Relaxed point defects in V2Te2O9 (Fdd2)

Each is one defect in a periodic cell, named by the atoms that it adds and removes. Nearby atoms may have rearranged, and its site needn't be the most stable one. Unless it was free, the lattice is the bulk crystal's, which may come from another functional.

Sb in place of one Te atom (O72SbTe15V16, charge -1), loosely relaxed in r2SCAN:
104
Lattice="6.8204 0 7.1912 10.2306 0 -3.5956 3.4102 14.123 0" pbc="T T T"
O 11.688 10.114 -3.074
O 10.231 0.017 -2.779
O 11.222 12.791 -2.821
Te 8.994 1.382 -2.181
O 10.271 2.749 -2.186
O 10.129 5.522 -2.218
O 13.621 11.435 -2.145
V 12.337 2.607 -1.867
V 11.583 11.57 -1.815
O 7.046 3.032 -1.274
O 9.975 11.098 -1.281
O 7.558 5.703 -1.002
O 11.948 7.102 -0.963
O 9.505 8.425 -1.035
O 5.111 7.049 -0.903
O 11.809 1.567 -0.37
O 12.073 4.307 -0.43
Te 13.162 8.394 -0.373
O 5.097 9.778 -0.355
O 4.957 1.552 -0.292
O 5.128 4.341 -0.323
Te 3.844 5.703 -0.306
Sb 10.66 5.705 -0.316
Te 6.361 8.395 -0.341
O 11.9 9.796 -0.345
O 5.275 12.562 -0.309
O 12.08 12.573 -0.315
V 13.947 4.505 -0.069
V 7.154 4.485 -0.005
V 3.063 9.63 -0.022
V 9.887 9.631 -0.022
O 1.991 4.018 0.445
O 8.736 3.949 0.53
O 8.28 10.127 0.521
O 15.127 10.136 0.543
O 2.417 1.347 0.741
O 13.63 -0.001 0.836
O 9.259 1.297 0.822
O 7.807 12.8 0.796
O 14.626 12.801 0.8
O 6.812 0.002 0.873
Te 12.379 1.359 1.4
O 13.662 2.714 1.413
Te 4.657 12.812 1.44
Te 11.48 12.798 1.447
Te 5.532 1.336 1.482
O 6.821 2.688 1.483
O 6.683 5.484 1.497
O 13.503 5.499 1.461
O 10.353 8.614 1.48
O 3.574 8.659 1.472
O 10.214 11.416 1.455
O 17.049 11.435 1.473
V 15.721 2.569 1.725
V 8.868 2.537 1.796
V 8.182 11.567 1.784
V 15.009 11.576 1.793
O 3.746 3.015 2.232
O 10.465 3.062 2.321
O 6.582 11.087 2.331
O 13.411 11.073 2.333
O 4.148 5.738 2.559
O 15.335 7.066 2.648
O 6.097 8.411 2.59
O 12.92 8.397 2.581
O 10.961 5.753 2.654
O 8.5 7.053 2.71
O 15.377 4.338 3.198
Te 14.097 5.703 3.224
Te 9.776 8.383 3.25
O 8.372 1.561 3.31
O 15.186 1.588 3.264
O 8.539 4.345 3.274
Te 7.241 5.692 3.277
Te 16.605 8.382 3.259
O 8.51 9.768 3.258
O 15.335 9.76 3.273
O 8.688 12.557 3.293
O 15.496 12.562 3.306
V 10.573 4.499 3.606
V 17.399 4.549 3.561
V 6.484 9.629 3.589
V 13.299 9.617 3.58
O 5.357 3.98 4.072
O 12.173 3.985 4.128
O 11.698 10.114 4.119
O 5.832 1.298 4.359
O 12.643 1.299 4.398
O 11.228 12.786 4.377
O 13.623 14.119 4.485
Te 8.083 12.815 5.047
Te 8.949 1.343 5.08
O 10.241 2.699 5.065
O 10.083 5.478 5.12
O 6.97 8.634 5.096
O 13.777 8.609 5.085
O 13.628 11.409 5.062
Te 14.892 12.794 5.065
V 12.269 2.53 5.387
V 11.595 11.561 5.375
O 7.083 3.022 5.87
O 9.987 11.092 5.916
O 7.534 5.723 6.082
O 9.516 8.411 6.162

Sb in place of one Te atom (O72SbTe15V16, charge +1), loosely relaxed in r2SCAN:
104
Lattice="6.8204 0 7.1912 10.2306 0 -3.5956 3.4102 14.123 0" pbc="T T T"
O 11.611 10.105 -3.066
O 11.235 12.791 -2.728
O 13.693 14.035 -2.708
Te 9.052 1.296 -2.252
O 10.351 2.64 -2.179
O 13.573 11.291 -2.071
O 13.487 8.413 -2.043
O 10.029 5.37 -1.873
V 11.557 11.517 -1.775
O 7.101 3.245 -1.39
O 9.93 11.093 -1.245
O 7.475 5.896 -1.036
O 5.073 7.097 -0.971
O 9.342 8.434 -0.962
O 12.083 1.298 -0.575
O 5.146 4.436 -0.47
Te 3.793 5.76 -0.529
O 5.113 1.622 -0.443
O 11.577 6.934 -0.381
Te 6.335 8.414 -0.298
O 11.788 9.699 -0.31
O 12.041 3.971 -0.219
Te 12.969 8.258 -0.225
O 4.996 9.713 -0.205
O 12.133 12.454 -0.237
V 14.027 4.419 -0.1
V 7.146 4.627 -0.109
O 5.309 12.417 -0.132
Sb 10.671 5.249 -0.047
V 9.766 9.637 0.025
V 2.996 9.538 0.081
O 2.51 1.439 0.431
O 8.957 4.252 0.409
O 9.343 1.457 0.531
O 1.955 4.083 0.568
O 8.173 10.189 0.564
O 15.048 10.16 0.595
O 6.921 0.036 0.795
O 14.67 12.861 0.931
O 17.226 14.071 0.92
O 7.819 12.917 0.974
Te 12.549 1.31 1.252
Te 5.674 1.385 1.338
O 13.85 2.665 1.286
O 6.986 2.77 1.285
O 13.531 5.438 1.423
O 6.691 5.491 1.466
O 17.162 8.648 1.516
O 10.27 8.688 1.547
O 10.157 11.43 1.471
Te 11.486 12.737 1.487
V 2.166 2.509 1.612
O 17.015 11.395 1.572
Te 4.639 12.652 1.596
V 8.906 2.53 1.659
V 15.858 2.603 1.694
V 8.147 11.607 1.882
V 14.993 11.59 1.891
O 10.784 5.567 1.992
O 3.773 3.024 2.142
O 10.511 3.049 2.204
O 6.521 11.136 2.399
O 13.351 11.129 2.377
O 3.975 5.674 2.476
O 15.3 7.114 2.568
O 5.996 8.431 2.601
O 12.826 8.431 2.628
O 8.504 7.04 2.689
O 17.747 5.905 2.831
O 8.581 1.451 3.074
O 15.376 1.53 3.143
O 8.544 4.285 3.169
O 15.404 4.391 3.246
Te 14.11 5.743 3.166
Te 7.266 5.674 3.258
Te 9.695 8.446 3.297
Te 16.543 8.422 3.267
O 8.4 9.783 3.284
O 15.254 9.787 3.281
V 10.575 4.49 3.355
O 8.745 12.442 3.425
O 15.485 12.542 3.427
V 6.384 9.637 3.619
V 13.217 9.664 3.617
V 17.367 4.603 3.736
O 12.164 4.125 3.915
O 5.459 4.067 3.981
O 12.75 1.496 4.235
O 11.627 10.177 4.169
O 6.121 1.446 4.261
O 10.294 0.064 4.622
O 11.201 12.885 4.601
O 10.146 5.592 4.81
O 10.309 2.81 4.888
Te 9.009 1.422 4.954
O 13.705 8.691 5.129
O 13.572 11.423 5.124
Te 8.148 12.672 5.188
Te 14.886 12.742 5.184
V 12.33 2.66 5.268
V 11.553 11.58 5.497
O 7.142 3.219 5.897
O 9.95 11.061 6.004
O 9.46 8.369 6.201

Sb in place of one Te atom (O72SbTe15V16, atomic moments summing to 0.8 μB), loosely relaxed in r2SCAN:
104
Lattice="6.8204 0 7.1912 10.2306 0 -3.5956 3.4102 14.123 0" pbc="T T T"
O 11.637 10.137 -3.054
O 11.268 12.824 -2.709
O 13.695 14.068 -2.743
Te 9.022 1.313 -2.263
O 10.309 2.672 -2.224
O 13.592 8.509 -2.096
O 13.608 11.342 -2.074
V 12.356 2.538 -1.97
O 10.028 5.409 -2.033
V 11.582 11.546 -1.758
O 7.066 3.167 -1.352
O 9.955 11.134 -1.227
O 7.465 5.838 -1.004
O 9.392 8.473 -1.016
O 5.041 7.069 -0.929
O 11.761 7.006 -0.654
O 11.97 1.391 -0.514
O 5.065 1.558 -0.405
O 5.109 4.377 -0.398
Te 3.778 5.702 -0.422
O 12.02 4.128 -0.319
Te 13.068 8.337 -0.282
Te 6.313 8.376 -0.327
O 5.024 9.733 -0.276
O 11.828 9.747 -0.32
Sb 10.619 5.44 -0.17
O 12.167 12.48 -0.225
V 13.975 4.448 -0.1
V 7.133 4.565 -0.064
O 5.343 12.449 -0.149
V 3.008 9.594 0.029
V 9.808 9.647 0.013
O 8.83 4.129 0.427
O 2.476 1.402 0.516
O 1.955 4.061 0.492
O 9.325 1.42 0.579
O 8.225 10.199 0.568
O 15.088 10.202 0.592
O 6.911 0.01 0.815
O 17.188 14.09 0.841
O 7.854 12.91 0.968
O 14.692 12.896 0.965
Te 12.486 1.302 1.299
O 6.927 2.726 1.346
O 13.773 2.674 1.3
Te 5.637 1.346 1.371
O 13.509 5.46 1.426
O 6.648 5.472 1.495
O 10.275 8.631 1.504
O 17.136 8.628 1.504
O 10.207 11.417 1.492
Te 11.509 12.76 1.499
O 17.053 11.421 1.565
Te 4.657 12.712 1.563
V 8.909 2.547 1.665
V 15.808 2.579 1.658
V 8.184 11.603 1.878
V 15.024 11.605 1.898
O 3.732 3.021 2.161
O 10.494 3.088 2.205
O 10.88 5.682 2.352
O 13.394 11.144 2.398
O 6.564 11.153 2.407
O 4.025 5.691 2.489
O 15.272 7.084 2.633
O 6.002 8.469 2.586
O 12.84 8.465 2.581
O 8.466 7.038 2.691
O 8.542 1.465 3.111
O 15.323 1.516 3.134
O 8.533 4.294 3.203
O 15.371 4.351 3.201
Te 14.064 5.695 3.197
Te 7.237 5.648 3.27
Te 9.707 8.389 3.269
Te 16.545 8.384 3.267
O 8.44 9.761 3.281
O 15.28 9.766 3.291
O 8.788 12.455 3.423
O 15.55 12.508 3.447
V 10.57 4.494 3.466
V 17.356 4.573 3.644
V 6.418 9.651 3.616
V 13.247 9.655 3.608
O 5.408 4.034 3.988
O 12.176 4.06 4.007
O 6.03 1.393 4.239
O 11.662 10.183 4.168
O 12.738 1.407 4.28
O 10.29 0.007 4.544
O 11.256 12.881 4.573
O 10.291 2.731 4.938
Te 8.999 1.359 4.954
O 10.082 5.521 4.96
O 13.698 8.625 5.096
O 13.615 11.404 5.141
Te 8.149 12.739 5.155
Te 14.909 12.754 5.185
V 12.31 2.592 5.292
V 11.588 11.58 5.484
O 7.112 3.149 5.844
O 9.968 11.113 5.996
O 9.445 8.43 6.157
O 7.501 5.851 6.295
